Relaxed crystal structures

Zr3Fe8Cd (R3m), relaxed in r2SCAN:
{"group": "R3m", "cell": {"a": 4.996, "c": 24.528}, "sites": [["Zr", "3a", 0, 0, 0], ["Zr", "3a", 0, 0, 0.1268], ["Zr", "3a", 0, 0, 0.505], ["Fe", "3a", 0, 0, 0.3148], ["Fe", "3a", 0, 0, 0.8138], ["Fe", "9b", 0.1655, 0.8345, 0.398], ["Fe", "9b", 0.1673, 0.8327, 0.897], ["Cd", "3a", 0, 0, 0.6279]]}

HfZr3Fe8 (R3m), relaxed in r2SCAN:
{"group": "R3m", "cell": {"a": 5.008, "c": 24.536}, "sites": [["Zr", "3a", 0, 0, 0], ["Zr", "3a", 0, 0, 0.1252], ["Zr", "3a", 0, 0, 0.5004], ["Fe", "3a", 0, 0, 0.3126], ["Fe", "3a", 0, 0, 0.8127], ["Fe", "9b", 0.167, 0.833, 0.3957], ["Fe", "9b", 0.1666, 0.8334, 0.8964], ["Hf", "3a", 0, 0, 0.6252]]}

ScZr3Fe8 (R3m), relaxed in r2SCAN:
{"group": "R3m", "cell": {"a": 5.01, "c": 24.54}, "sites": [["Zr", "3a", 0, 0, 0], ["Zr", "3a", 0, 0, 0.1258], ["Zr", "3a", 0, 0, 0.5018], ["Fe", "3a", 0, 0, 0.3132], ["Fe", "3a", 0, 0, 0.8134], ["Fe", "9b", 0.1667, 0.8333, 0.3967], ["Fe", "9b", 0.1669, 0.8331, 0.8967], ["Sc", "3a", 0, 0, 0.626]]}

Zr3NbFe8 (R3m), relaxed in r2SCAN:
{"group": "R3m", "cell": {"a": 4.984, "c": 24.423}, "sites": [["Zr", "3a", 0, 0, 0], ["Zr", "3a", 0, 0, 0.1259], ["Zr", "3a", 0, 0, 0.5022], ["Fe", "3a", 0, 0, 0.3134], ["Fe", "3a", 0, 0, 0.8136], ["Fe", "9b", 0.1669, 0.8331, 0.3961], ["Fe", "9b", 0.1666, 0.8334, 0.8977], ["Nb", "3a", 0, 0, 0.6263]]}

MgZr3Fe8 (P-4m2), relaxed in r2SCAN:
{"group": "P-4m2", "cell": {"a": 4.986, "c": 7.038}, "sites": [["Mg", "1a", 0, 0, 0], ["Zr", "1c", 0.5, 0.5, 0.5], ["Zr", "2g", 0, 0.5, 0.2418], ["Fe", "4j", 0.2494, 0, 0.3735], ["Fe", "4k", 0.2499, 0.5, 0.8749]]}

Zr3Fe8Sn (P-4m2), relaxed in r2SCAN:
{"group": "P-4m2", "cell": {"a": 5.008, "c": 7.067}, "sites": [["Sn", "1a", 0, 0, 0], ["Zr", "1c", 0.5, 0.5, 0.5], ["Zr", "2g", 0, 0.5, 0.2446], ["Fe", "4j", 0.2501, 0, 0.3753], ["Fe", "4k", 0.2516, 0.5, 0.8735]]}

LiZr3Fe8 (P-4m2), relaxed in r2SCAN:
{"group": "P-4m2", "cell": {"a": 4.973, "c": 6.985}, "sites": [["Li", "1a", 0, 0, 0], ["Zr", "1c", 0.5, 0.5, 0.5], ["Zr", "2g", 0, 0.5, 0.235], ["Fe", "4j", 0.2504, 0, 0.3736], ["Fe", "4k", 0.2513, 0.5, 0.8748]]}

Zr3FeH8 (Pm-3m), relaxed in r2SCAN:
{"group": "Pm-3m", "cell": {"a": 4.675}, "sites": [["Fe", "1a", 0, 0, 0], ["Zr", "3c", 0, 0.5, 0.5], ["H", "8g", 0.2369, 0.2369, 0.2369]]}

Zr3Fe8In (P-4m2), relaxed in r2SCAN:
{"group": "P-4m2", "cell": {"a": 5.009, "c": 7.049}, "sites": [["In", "1a", 0, 0, 0], ["Zr", "1c", 0.5, 0.5, 0.5], ["Zr", "2g", 0, 0.5, 0.2432], ["Fe", "4j", 0.2505, 0, 0.3751], ["Fe", "4k", 0.2516, 0.5, 0.8737]]}

Zr3Fe8Si (R-3m), relaxed in r2SCAN:
{"group": "R-3m", "cell": {"a": 4.958, "c": 24.015}, "sites": [["Zr", "3a", 0, 0, 0], ["Zr", "6c", 0, 0, 0.1417], ["Si", "3b", 0, 0, 0.5], ["Fe", "6c", 0, 0, 0.3325], ["Fe", "18h", 0.5011, 0.4989, 0.0834]]}

MgZr3Fe8 (R3m), relaxed in r2SCAN:
{"group": "R3m", "cell": {"a": 4.983, "c": 24.427}, "sites": [["Zr", "3a", 0, 0, 0], ["Zr", "3a", 0, 0, 0.1269], ["Zr", "3a", 0, 0, 0.5046], ["Fe", "3a", 0, 0, 0.3141], ["Fe", "3a", 0, 0, 0.8142], ["Fe", "9b", 0.1666, 0.8334, 0.3975], ["Fe", "9b", 0.1676, 0.8324, 0.8977], ["Mg", "3a", 0, 0, 0.6276]]}
